Relaxed structures from a DFT study of Al in place of Hf at the 180° domain wall on (010) in polar orthorhombic (Pca21) Hf0.5Zr0.5O2

They can include metastable forms and reference structures, such as a clean host or a free molecule. Learned potentials proposed many of the starting structures, and made any amorphous part.

The defect with the wall at one place (AlHf35O144Zr36, charge -1), relaxed in r2SCAN+rVV10:
216
Lattice="5.0325 5.3034 0 -5.0325 5.3034 0 -0.0003 -0.0012 45.9899" pbc="T T T"
O -3.802 6.366 0.018
O 1.23 6.365 0.018
O -1.221 4.187 0.051
O 3.811 4.187 0.051
Hf 0.039 2.598 1.205
Zr -2.42 5.425 1.24
Zr 2.613 5.425 1.24
Hf 0.039 7.901 1.205
O -0.763 0.853 2.312
O 1.751 2.002 2.265
O -0.763 6.156 2.312
O 1.751 7.305 2.265
O -0.809 3.526 2.821
O -0.809 8.829 2.821
O -3.331 4.621 2.867
O 1.702 4.621 2.867
Zr -2.519 2.848 3.907
Zr 2.513 2.848 3.906
Hf -0.005 5.214 3.93
Hf -0.005 10.517 3.93
O -1.243 1.525 4.964
O -3.774 6.544 4.962
O 1.259 6.545 4.962
O -1.243 6.829 4.964
O 1.259 3.897 5.286
O -1.241 4.171 5.289
O 3.791 4.171 5.289
O 1.259 9.201 5.286
Hf 0.004 2.555 6.321
Zr -2.51 5.515 6.327
Zr 2.523 5.514 6.327
Hf 0.004 7.858 6.321
O 1.783 2.014 7.332
O 1.783 7.318 7.332
O -0.724 0.806 7.359
O -0.724 6.11 7.359
O -0.727 3.458 7.995
O -3.254 4.667 8.022
O 1.779 4.667 8.022
O -0.727 8.761 7.995
Zr -2.517 2.866 9.029
Zr 2.515 2.866 9.029
Hf -0.002 5.208 9.037
Hf -0.002 10.511 9.037
O -1.251 1.523 10.066
O -3.783 6.553 10.068
O 1.249 6.553 10.068
O -1.251 6.827 10.066
O 1.247 3.896 10.392
O -1.255 4.182 10.39
O 3.777 4.182 10.39
O 1.247 9.2 10.392
Hf -0.022 2.571 11.429
Zr -2.534 5.505 11.449
Zr 2.498 5.505 11.449
Hf -0.022 7.874 11.429
O -0.827 0.88 12.532
O 1.685 1.976 12.487
O -0.828 6.184 12.532
O 1.685 7.279 12.487
O -0.788 3.509 13.045
O -0.788 8.812 13.045
O -3.309 4.659 13.087
O 1.723 4.659 13.087
Zr -2.456 2.789 14.121
Zr 2.577 2.789 14.12
Hf 0.015 5.263 14.15
Hf 0.015 10.566 14.15
O -1.254 1.558 15.315
O 1.196 3.739 15.341
O -1.253 6.862 15.315
O 1.196 9.042 15.342
O -1.303 4.27 15.383
O 3.73 4.27 15.383
O -3.798 6.45 15.375
O 1.234 6.451 15.375
Hf -0.095 2.74 16.604
Zr -2.665 5.214 16.641
Zr 2.368 5.215 16.641
Hf -0.095 8.043 16.604
O -1.8 3.343 17.635
O -1.8 8.647 17.636
O 0.712 4.484 17.682
O 0.712 9.787 17.684
O 0.796 1.794 18.166
O -1.717 6.04 18.22
O 3.314 6.04 18.22
O 0.796 7.097 18.167
Hf -0.037 0.126 19.326
Hf -0.035 5.429 19.323
Zr -2.555 7.797 19.303
Zr 2.478 7.798 19.303
O 1.182 3.811 20.326
O -1.321 4.109 20.322
O 3.712 4.108 20.327
O 1.181 9.115 20.329
O -1.288 1.448 20.646
O -3.82 6.474 20.647
O 1.211 6.479 20.648
O -1.288 6.75 20.648
Hf -0.056 2.797 21.719
Zr -2.569 5.131 21.723
Zr 2.454 5.13 21.725
Hf -0.054 8.096 21.716
O -1.847 3.323 22.692
O 0.654 4.558 22.713
O -1.84 8.632 22.693
O 0.672 9.846 22.727
O 0.693 1.885 23.356
O -1.818 5.99 23.386
O 3.214 5.995 23.384
O 0.683 7.195 23.37
Hf -0.04 0.151 24.419
Hf -0.043 5.449 24.447
Zr -2.538 7.777 24.431
Zr 2.467 7.789 24.432
O 1.191 3.834 25.39
O -1.327 4.092 25.409
O 3.728 4.095 25.405
O 1.179 9.139 25.46
O -1.274 1.432 25.748
O -3.808 6.487 25.756
O 1.233 6.486 25.77
O -1.265 6.741 25.765
Hf -0.03 2.786 26.792
Zr 2.494 5.122 26.81
Zr -2.609 5.108 26.855
Hf -0.04 8.119 26.862
O -1.869 8.575 27.738
O -1.82 3.307 27.759
O 0.711 4.513 27.803
O 0.66 9.858 27.948
O 0.662 1.842 28.441
O -1.735 5.948 28.455
O 3.279 5.93 28.472
O 0.737 7.161 28.46
Al -0.134 0.263 29.377
Zr -2.546 7.676 29.448
Hf 0.03 5.411 29.489
Zr 2.548 7.729 29.483
O -1.045 9.448 30.425
O 1.348 3.755 30.501
O -1.167 4.052 30.481
O -3.824 6.298 30.692
O 1.441 8.918 30.674
O -1.226 1.414 30.824
O 1.267 6.37 30.843
O -1.264 6.705 30.838
Hf 0.042 2.747 31.83
Zr -2.539 5.074 31.802
Zr 2.64 5.073 31.784
Hf 0.038 8.047 31.821
O -1.747 8.597 32.824
O -1.686 3.296 32.888
O 0.798 4.482 32.88
O 0.764 9.779 32.925
O 0.789 1.821 33.492
O -1.754 5.928 33.548
O 3.294 5.938 33.546
O 0.751 7.153 33.538
Hf 0.033 0.1 34.544
Hf 0.034 5.387 34.501
Zr -2.473 7.722 34.51
Zr 2.545 7.73 34.517
O 1.295 3.779 35.575
O -1.205 4.035 35.587
O 3.823 4.028 35.569
O 1.297 9.092 35.593
O -1.239 1.386 35.932
O -3.766 6.446 35.926
O 1.261 6.428 35.928
O -1.24 6.689 35.933
Hf 0.031 2.751 36.912
Zr -2.484 5.081 36.918
Zr 2.541 5.077 36.914
Hf 0.03 8.044 36.912
O -1.754 3.288 37.959
O 0.752 4.488 37.983
O -1.755 8.587 37.952
O 0.748 9.794 37.981
O 0.724 1.849 38.626
O 3.247 5.927 38.65
O 0.723 7.151 38.626
O -1.782 5.928 38.654
Hf 0.003 0.093 39.627
Hf 0.004 5.396 39.631
Zr -2.516 7.735 39.62
Zr 2.517 7.735 39.621
O 1.265 3.778 40.695
O -1.235 4.052 40.698
O 3.796 4.051 40.695
O 1.265 9.081 40.695
O -1.266 1.409 41.019
O -3.796 6.418 41.017
O 1.236 6.417 41.018
O -1.266 6.712 41.02
Hf 0.013 2.734 42.019
Zr -2.505 5.101 42.044
Zr 2.529 5.1 42.045
Hf 0.013 8.038 42.019
O -1.671 3.342 43.123
O -1.671 8.645 43.123
O 0.842 4.401 43.178
O 0.842 9.704 43.178
O 0.755 1.785 43.658
O -1.759 5.949 43.712
O 3.274 5.949 43.712
O 0.755 7.088 43.659
Zr 2.4 2.528 44.701
Hf -0.05 5.352 44.745
Hf 4.982 5.353 44.745
Zr 2.4 7.832 44.701
O -1.266 1.594 45.957
O 1.261 3.771 45.954
O -1.266 6.897 45.957
O 1.261 9.075 45.954

The defect with the wall at one place (AlHf35O144Zr36, charge -1), relaxed in r2SCAN+rVV10:
216
Lattice="5.0325 5.3034 0 -5.0325 5.3034 0 -0.0003 -0.0012 45.9899" pbc="T T T"
O -1.281 4.154 0.026
O 3.751 4.154 0.026
O -3.778 6.334 0.032
O 1.255 6.334 0.032
Hf 0.047 2.562 1.253
Zr -2.415 5.391 1.29
Zr 2.618 5.391 1.291
Hf 0.047 7.866 1.252
O -0.759 0.818 2.333
O 1.754 1.96 2.284
O -0.758 6.121 2.331
O 1.754 7.264 2.283
O -0.843 3.508 2.817
O -0.843 8.812 2.816
O -3.361 4.566 2.87
O 1.67 4.566 2.869
Zr -2.525 2.807 3.952
Zr 2.508 2.808 3.952
Hf -0.012 5.176 3.972
Hf -0.01 10.479 3.975
O -1.228 1.49 4.978
O -3.759 6.498 4.976
O 1.274 6.497 4.971
O -1.229 6.794 4.975
O 1.242 3.856 5.297
O -1.257 4.126 5.298
O 3.773 4.13 5.297
O 1.242 9.158 5.296
Hf 0.008 2.509 6.365
Zr -2.5 5.475 6.374
Zr 2.523 5.475 6.372
Hf 0.009 7.808 6.368
O 1.795 1.973 7.342
O 1.801 7.282 7.34
O -0.718 0.758 7.376
O -0.7 6.046 7.361
O -0.729 3.41 8.02
O -3.259 4.61 8.033
O 1.772 4.615 8.035
O -0.738 8.72 8.005
Zr -2.512 2.816 9.081
Zr 2.493 2.828 9.079
Hf -0.002 5.156 9.096
Hf -0.006 10.453 9.068
O -1.236 6.77 10.039
O -1.225 1.465 10.109
O -3.774 6.51 10.054
O 1.281 6.513 10.058
O 1.22 3.864 10.414
O -1.278 4.118 10.419
O 3.763 4.117 10.405
O 1.229 9.172 10.397
Hf -0.015 7.818 11.441
Hf -0.004 2.484 11.51
Zr -2.538 5.482 11.459
Zr 2.564 5.496 11.504
O 1.825 2.03 12.387
O 1.776 7.297 12.407
O -0.754 6.091 12.451
O -0.704 0.745 12.597
O -0.78 3.443 13.109
O -3.322 4.674 13.121
O 1.692 4.656 13.105
O -0.707 8.761 13.09
Al 0.09 10.338 14.026
Zr -2.591 2.875 14.13
Zr 2.501 2.927 14.097
Hf -0.074 5.193 14.137
O 1.002 1.157 15.073
O 1.124 6.552 15.13
O -1.392 6.849 15.149
O -1.484 1.685 15.321
O 3.781 4.305 15.342
O 1.22 3.899 15.488
O -1.311 4.234 15.491
O 1.183 9.191 15.471
Zr -2.684 5.531 16.432
Zr 2.495 5.531 16.45
Hf -0.082 2.557 16.469
Hf -0.086 7.857 16.479
O 1.703 2.007 17.472
O -0.841 6.123 17.528
O 1.643 7.31 17.536
O 4.225 6.128 17.573
O -0.832 8.784 18.141
O -0.794 3.452 18.187
O -3.337 4.667 18.194
O 1.711 4.677 18.197
Hf -0.078 5.218 19.149
Zr -2.589 2.875 19.166
Zr 2.429 2.882 19.159
Hf -0.076 10.505 19.193
O 1.165 1.273 20.217
O -1.34 1.512 20.241
O 1.161 6.569 20.236
O -1.339 6.826 20.224
O 1.197 3.915 20.582
O -1.304 4.176 20.577
O 3.723 4.159 20.575
O 1.195 9.219 20.581
Hf -0.074 2.561 21.561
Zr -2.584 5.528 21.563
Zr 2.44 5.523 21.567
Hf -0.074 7.854 21.561
O 1.712 2.017 22.601
O -0.796 6.116 22.631
O 4.241 6.114 22.63
O 1.71 7.317 22.607
O -0.767 3.453 23.275
O -3.29 4.677 23.299
O 1.739 4.676 23.303
O -0.767 8.756 23.274
Zr -2.561 2.87 24.27
Zr 2.472 2.869 24.269
Hf -0.048 5.209 24.28
Hf -0.047 10.511 24.276
O -1.309 1.523 25.343
O -3.84 6.553 25.343
O 1.192 6.553 25.346
O -1.309 6.826 25.343
O 1.221 3.892 25.668
O -1.28 4.187 25.666
O 3.752 4.186 25.665
O 1.222 9.196 25.668
Hf -0.058 2.567 26.667
Zr -2.573 5.504 26.693
Zr 2.46 5.503 26.693
Hf -0.058 7.871 26.667
O 1.627 1.96 27.77
O -0.886 6.203 27.826
O 4.147 6.203 27.826
O 1.627 7.263 27.771
O -0.799 3.515 28.307
O -0.799 8.819 28.307
O -3.318 4.656 28.36
O 1.715 4.656 28.361
Zr -2.445 2.772 29.349
Zr 2.587 2.772 29.349
Hf 0.005 5.251 29.394
Hf 0.005 10.555 29.394
O -1.306 1.528 30.601
O 1.22 3.707 30.605
O -1.306 6.832 30.601
O 1.22 9.01 30.605
O -1.276 4.239 30.656
O 3.757 4.239 30.656
O -3.856 6.418 30.689
O 1.177 6.418 30.689
Hf -0.085 2.703 31.843
Hf -0.085 8.006 31.843
Zr -2.658 5.179 31.879
Zr 2.374 5.179 31.879
O -1.796 3.298 32.903
O -1.796 8.602 32.903
O 0.717 4.447 32.95
O 0.717 9.751 32.95
O 0.764 1.774 33.458
O -1.747 5.983 33.505
O 3.285 5.983 33.505
O 0.763 7.077 33.459
Zr -2.559 7.756 34.545
Zr 2.473 7.756 34.545
Hf -0.041 0.086 34.569
Hf -0.041 5.389 34.569
O 1.196 3.774 35.603
O -1.306 4.059 35.6
O 3.727 4.059 35.6
O 1.196 9.078 35.603
O -1.306 1.403 35.924
O -3.838 6.432 35.927
O 1.195 6.432 35.927
O -1.306 6.706 35.924
Hf -0.051 2.745 36.959
Zr -2.57 5.089 36.966
Zr 2.463 5.089 36.966
Hf -0.05 8.048 36.959
O -1.83 3.285 37.97
O 0.677 4.494 37.998
O -1.83 8.589 37.97
O 0.677 9.797 37.998
O 0.68 1.842 38.633
O 0.68 7.145 38.633
O -1.826 5.936 38.66
O 3.207 5.936 38.66
Hf -0.045 0.092 39.675
Hf -0.045 5.395 39.675
Zr -2.563 7.737 39.668
Zr 2.47 7.737 39.668
O 1.203 3.776 40.705
O -1.297 4.05 40.706
O 3.736 4.05 40.706
O 1.203 9.079 40.705
O -1.294 1.403 41.031
O -3.825 6.421 41.029
O 1.208 6.421 41.029
O -1.294 6.707 41.031
Hf -0.025 2.729 42.067
Zr -2.546 5.098 42.088
Zr 2.486 5.098 42.088
Hf -0.025 8.032 42.067
O -1.733 3.323 43.125
O -1.732 8.626 43.125
O 0.779 4.419 43.171
O 0.779 9.723 43.17
O 0.741 1.79 43.683
O -1.771 5.942 43.726
O 3.261 5.942 43.726
O 0.741 7.093 43.683
Hf -0.062 5.34 44.789
Hf 4.97 5.34 44.789
Zr -2.625 7.814 44.759
Zr 2.408 7.814 44.759
O -1.244 1.561 45.98
O 1.205 3.742 45.951
O -1.244 6.865 45.98
O 1.205 9.046 45.951

The defect with the wall at one place (AlHf35O144Zr36, charge -1), relaxed in r2SCAN+rVV10:
216
Lattice="5.0325 5.3034 0 -5.0325 5.3034 0 -0.0003 -0.0012 45.9899" pbc="T T T"
O -1.244 4.189 0.042
O 3.788 4.189 0.042
O -3.793 6.369 0.022
O 1.239 6.369 0.022
Hf 0.038 2.605 1.218
Hf 0.038 7.908 1.218
Zr -2.417 5.431 1.257
Zr 2.615 5.431 1.257
O -0.764 0.863 2.317
O 1.749 2.01 2.267
O -0.765 6.167 2.317
O 1.749 7.314 2.267
O -0.826 3.543 2.814
O -0.826 8.846 2.814
O -3.347 4.624 2.865
O 1.685 4.624 2.865
Zr -2.527 2.856 3.92
Zr 2.506 2.856 3.92
Hf -0.013 5.223 3.944
Hf -0.013 10.526 3.944
O -1.243 1.536 4.965
O -3.774 6.551 4.963
O 1.258 6.551 4.963
O -1.243 6.84 4.965
O 1.246 3.905 5.286
O -1.254 4.18 5.288
O 3.778 4.18 5.288
O 1.246 9.209 5.286
Hf -0.003 2.563 6.335
Zr -2.515 5.524 6.342
Zr 2.517 5.524 6.342
Hf -0.003 7.866 6.335
O 1.778 2.024 7.333
O 1.778 7.328 7.333
O -0.729 0.813 7.36
O -0.729 6.117 7.361
O -0.74 3.469 7.995
O -3.267 4.673 8.023
O 1.766 4.673 8.023
O -0.74 8.773 7.995
Zr -2.528 2.874 9.044
Zr 2.505 2.873 9.044
Hf -0.013 5.217 9.051
Hf -0.013 10.521 9.05
O -1.254 1.533 10.065
O -3.787 6.561 10.068
O 1.246 6.562 10.068
O -1.254 6.837 10.067
O 1.231 3.906 10.393
O -1.271 4.189 10.391
O 3.762 4.189 10.391
O 1.231 9.21 10.394
Hf -0.032 2.579 11.443
Hf -0.031 7.883 11.444
Zr -2.544 5.513 11.464
Zr 2.49 5.514 11.463
O -0.828 0.882 12.527
O 1.682 1.989 12.486
O -0.83 6.187 12.53
O 1.682 7.292 12.487
O -0.805 3.519 13.047
O -3.327 4.667 13.09
O 1.708 4.667 13.09
O -0.804 8.821 13.05
Zr -2.475 2.801 14.138
Zr 2.559 2.799 14.137
Hf 0 5.271 14.163
Hf -0.004 10.577 14.165
O -1.243 1.578 15.299
O 1.17 3.746 15.346
O -1.247 6.878 15.307
O -1.329 4.286 15.386
O 3.704 4.286 15.39
O -3.79 6.455 15.365
O 1.241 6.459 15.367
O 1.17 9.053 15.352
Hf -0.109 2.747 16.623
Hf -0.108 8.046 16.621
Zr -2.679 5.229 16.66
Zr 2.343 5.225 16.664
O -1.803 3.36 17.647
O -1.797 8.67 17.649
O 0.701 4.486 17.69
O 0.726 9.769 17.714
O 0.826 1.779 18.144
O -1.695 6.066 18.203
O 3.337 6.071 18.199
O 0.814 7.089 18.16
Hf -0.043 0.137 19.323
Zr -2.541 7.8 19.316
Zr 2.463 7.816 19.317
Hf -0.047 5.433 19.352
O 1.169 3.804 20.31
O -1.351 4.131 20.332
O 3.707 4.132 20.325
O 1.16 9.11 20.387
O -1.282 1.463 20.625
O -3.815 6.469 20.637
O 1.227 6.466 20.649
O -1.268 6.774 20.639
Hf -0.045 2.781 21.705
Zr 2.476 5.133 21.725
Zr -2.635 5.113 21.776
Hf -0.058 8.111 21.775
O -1.818 3.317 22.679
O 0.711 4.507 22.72
O -1.871 8.586 22.655
O 0.661 9.85 22.871
O 0.68 1.832 23.334
O 3.294 5.943 23.368
O -1.723 5.963 23.35
O 0.751 7.149 23.354
Al -0.134 0.263 24.289
Hf 0.025 5.41 24.398
Zr -2.549 7.682 24.357
Zr 2.543 7.733 24.392
O -1.054 9.45 25.334
O 1.34 3.753 25.412
O -1.175 4.056 25.392
O -3.828 6.298 25.597
O 1.433 8.918 25.583
O -1.229 1.415 25.73
O 1.263 6.37 25.748
O -1.267 6.707 25.745
Hf 0.036 2.749 26.743
Zr -2.545 5.076 26.712
Zr 2.635 5.075 26.696
Hf 0.032 8.048 26.732
O -1.753 8.598 27.733
O -1.693 3.296 27.797
O 0.792 4.485 27.788
O 0.757 9.783 27.833
O 0.786 1.823 28.401
O 0.748 7.155 28.448
O -1.758 5.93 28.458
O 3.291 5.939 28.455
Hf 0.033 5.39 29.413
Zr -2.474 7.723 29.422
Zr 2.543 7.731 29.429
Hf 0.031 0.102 29.456
O 1.292 3.783 30.482
O -1.208 4.035 30.494
O 3.82 4.027 30.475
O 1.294 9.096 30.499
O -1.238 1.384 30.843
O 1.261 6.434 30.839
O -3.766 6.451 30.836
O -1.24 6.688 30.844
Hf 0.029 2.755 31.823
Zr -2.486 5.081 31.828
Zr 2.538 5.077 31.824
Hf 0.028 8.048 31.822
O -1.768 3.282 32.858
O 0.737 4.5 32.881
O -1.769 8.582 32.851
O 0.733 9.805 32.88
O 0.719 1.857 33.541
O 0.719 7.16 33.542
O -1.787 5.925 33.571
O 3.242 5.924 33.566
Hf 0.012 0.103 34.54
Hf 0.014 5.406 34.544
Zr -2.505 7.732 34.534
Zr 2.528 7.731 34.535
O 1.269 3.8 35.58
O -1.232 4.034 35.58
O 3.8 4.033 35.578
O 1.269 9.103 35.58
O -1.253 1.385 35.938
O -3.784 6.449 35.937
O 1.248 6.448 35.938
O -1.252 6.689 35.938
Hf 0.011 2.754 36.926
Zr -2.507 5.084 36.932
Zr 2.527 5.084 36.932
Hf 0.011 8.058 36.926
O -1.78 3.287 37.954
O 0.725 4.499 37.981
O -1.78 8.59 37.953
O 0.725 9.803 37.981
O 0.706 1.856 38.631
O 0.706 7.16 38.631
O -1.801 5.933 38.657
O 3.232 5.933 38.657
Hf -0.01 0.1 39.644
Hf -0.01 5.404 39.644
Zr -2.529 7.741 39.637
Zr 2.504 7.741 39.637
O 1.246 3.787 40.693
O -1.254 4.056 40.695
O 3.778 4.056 40.695
O 1.246 9.091 40.693
O -1.271 1.412 41.022
O -3.802 6.429 41.02
O 1.23 6.429 41.02
O -1.272 6.715 41.022
Hf 0.002 2.742 42.032
Hf 0.002 8.045 42.032
Zr -2.516 5.107 42.057
Zr 2.517 5.107 42.057
O -1.695 3.341 43.117
O -1.695 8.644 43.117
O 0.817 4.42 43.169
O 0.817 9.723 43.169
O 0.749 1.798 43.666
O -1.765 5.953 43.716
O 3.267 5.953 43.716
O 0.749 7.101 43.666
Zr 2.402 2.533 44.719
Zr 2.402 7.836 44.719
Hf -0.052 0.057 44.759
Hf -0.052 5.36 44.759
O 1.238 3.776 45.943
O 1.238 9.08 45.944
O -1.257 1.596 45.96
O -1.257 6.899 45.96

The defect with the wall at one place (AlHf35O144Zr36, charge -1), relaxed in r2SCAN+rVV10:
216
Lattice="5.0325 5.3034 0 -5.0325 5.3034 0 -0.0003 -0.0012 45.9899" pbc="T T T"
O -1.265 4.182 0.014
O 3.767 4.182 0.014
O -3.795 6.368 0.014
O 1.237 6.368 0.014
Hf 0.046 2.579 1.228
Hf 0.046 7.882 1.228
Zr -2.431 5.41 1.256
Zr 2.601 5.41 1.256
O -0.76 0.82 2.312
O 1.75 1.97 2.273
O -0.76 6.123 2.312
O 1.75 7.274 2.273
O -0.823 3.505 2.816
O -0.823 8.809 2.816
O -3.341 4.582 2.864
O 1.691 4.582 2.864
Zr -2.516 2.817 3.928
Zr 2.517 2.817 3.928
Hf -0.004 5.186 3.944
Hf -0.004 10.489 3.944
O -1.226 1.493 4.962
O -3.756 6.508 4.96
O 1.277 6.508 4.96
O -1.226 6.797 4.962
O 1.259 3.866 5.287
O -1.24 4.134 5.287
O 3.792 4.134 5.287
O 1.259 9.169 5.287
Hf 0.021 2.512 6.336
Zr -2.494 5.48 6.345
Zr 2.538 5.48 6.345
Hf 0.021 7.815 6.336
O 1.814 1.983 7.324
O 1.815 7.286 7.324
O -0.691 0.754 7.351
O -0.69 6.057 7.35
O -0.705 3.414 8
O -3.23 4.624 8.028
O 1.802 4.624 8.027
O -0.705 8.717 8
Zr -2.499 2.823 9.049
Zr 2.533 2.824 9.049
Hf 0.014 5.157 9.053
Hf 0.014 10.46 9.053
O -1.218 1.459 10.045
O -3.75 6.52 10.044
O 1.284 6.52 10.043
O -1.218 6.763 10.043
O 1.263 3.871 10.4
O -1.238 4.107 10.4
O 3.795 4.107 10.4
O 1.263 9.174 10.401
Hf 0.023 2.497 11.437
Zr -2.494 5.474 11.447
Zr 2.539 5.474 11.446
Hf 0.022 7.8 11.437
O -0.687 0.745 12.447
O 1.822 1.973 12.415
O -0.683 6.045 12.442
O 1.82 7.276 12.418
O -0.694 3.402 13.098
O -3.218 4.615 13.123
O 1.812 4.615 13.121
O -0.695 8.705 13.094
Zr -2.483 2.805 14.153
Zr 2.546 2.808 14.151
Hf 0.026 5.149 14.154
Hf 0.026 10.453 14.156
O -3.737 6.496 15.147
O -1.203 6.761 15.148
O -1.202 1.465 15.163
O 1.299 6.493 15.154
O 1.266 3.844 15.482
O -1.23 4.111 15.494
O 3.799 4.115 15.484
O 1.268 9.143 15.481
Hf 0.026 7.798 16.549
Hf 0.022 2.515 16.558
Zr 2.533 5.446 16.566
Zr -2.494 5.451 16.559
O 1.77 1.92 17.541
O -0.752 6.078 17.593
O 4.27 6.104 17.616
O 1.757 7.216 17.578
O -0.741 8.738 18.137
O -0.733 3.416 18.189
O -3.268 4.53 18.165
O 1.752 4.562 18.168
Zr 2.581 2.757 19.245
Hf 0.074 10.479 19.218
Zr -2.439 2.752 19.268
Hf 0.057 5.214 19.276
O -3.618 6.361 20.23
O -1.09 6.907 20.332
O 1.402 6.378 20.351
O -1.149 1.572 20.474
O 1.225 3.727 20.497
O -1.295 4.286 20.521
O 3.759 4.278 20.466
O 1.238 9.016 20.552
Hf -0.077 2.756 21.743
Zr -2.714 5.286 21.806
Zr 2.518 5.301 21.799
Hf -0.071 7.967 21.764
O 1.281 1.677 22.773
O -1.569 8.835 22.796
O -1.499 3.598 22.949
O 1.049 4.323 22.965
O -4.113 4.372 23.044
O -1.311 6.282 23.036
O 1.222 6.929 23.005
O 3.761 6.21 23.256
Zr -2.593 7.838 24.234
Hf -0.04 5.343 24.301
Al 4.966 5.278 24.283
Zr 2.536 7.807 24.367
O -3.951 6.257 25.35
O 3.886 4.239 25.363
O 1.28 3.68 25.506
O -1.249 4.208 25.485
O 1.125 6.352 25.62
O 1.36 8.901 25.613
O -1.418 6.83 25.66
O -1.433 1.562 25.872
Zr -2.693 5.194 26.693
Zr 2.513 5.162 26.719
Hf -0.094 8.066 26.732
Hf -0.113 2.844 26.799
O 0.731 4.557 27.828
O -1.805 8.703 27.767
O 0.652 9.859 27.809
O -1.779 3.453 27.877
O 0.741 1.853 28.347
O -1.808 6.052 28.404
O 0.698 7.206 28.411
O 3.207 6.026 28.475
Hf -0.073 5.462 29.42
Zr -2.564 7.806 29.419
Zr 2.453 7.804 29.446
Hf -0.066 0.155 29.45
O 1.195 3.84 30.49
O -1.302 4.124 30.522
O 3.726 4.104 30.49
O 1.192 9.158 30.497
O -3.859 6.51 30.816
O 1.161 6.497 30.84
O -1.337 6.77 30.831
O -1.327 1.46 30.853
Hf -0.06 2.82 31.836
Zr 2.447 5.146 31.833
Zr -2.585 5.156 31.839
Hf -0.063 8.111 31.834
O -1.853 3.347 32.868
O 0.66 4.559 32.892
O -1.852 8.646 32.858
O 0.651 9.865 32.884
O 0.651 1.911 33.539
O 0.645 7.219 33.545
O -1.855 5.989 33.569
O 3.17 5.984 33.57
Zr -2.574 7.79 34.543
Zr 2.458 7.788 34.543
Hf -0.061 0.16 34.551
Hf -0.058 5.464 34.555
O 1.2 3.852 35.585
O -1.3 4.089 35.586
O 3.732 4.087 35.584
O 1.2 9.157 35.584
O -1.317 1.439 35.941
O -3.848 6.501 35.939
O 1.184 6.501 35.944
O -1.317 6.743 35.942
Hf -0.05 2.803 36.936
Zr -2.57 5.136 36.94
Zr 2.464 5.135 36.941
Hf -0.049 8.107 36.936
O -1.839 3.334 37.957
O 0.669 4.546 37.986
O -1.838 8.638 37.957
O 0.668 9.85 37.984
O 0.657 1.901 38.635
O 0.656 7.206 38.635
O -1.848 5.977 38.661
O 3.184 5.977 38.661
Zr -2.571 7.782 39.645
Zr 2.461 7.783 39.645
Hf -0.055 0.144 39.654
Hf -0.055 5.448 39.654
O 1.205 3.826 40.697
O -1.295 4.094 40.697
O 3.737 4.093 40.697
O 1.205 9.129 40.697
O -1.308 1.45 41.025
O -3.838 6.467 41.023
O 1.194 6.467 41.023
O -1.308 6.754 41.025
Hf -0.03 2.774 42.045
Hf -0.03 8.077 42.045
Zr -2.55 5.142 42.062
Zr 2.482 5.142 42.061
O -1.729 3.375 43.12
O -1.729 8.678 43.12
O 0.785 4.456 43.167
O 0.785 9.76 43.167
O 0.728 1.836 43.674
O -1.782 5.989 43.713
O 3.251 5.989 43.713
O 0.728 7.14 43.674
Zr 2.401 2.55 44.734
Zr 2.401 7.853 44.734
Hf -0.077 5.38 44.761
Hf 4.955 5.38 44.761
O -1.264 1.591 45.971
O 1.227 3.777 45.968
O -1.264 6.894 45.971
O 1.227 9.081 45.968
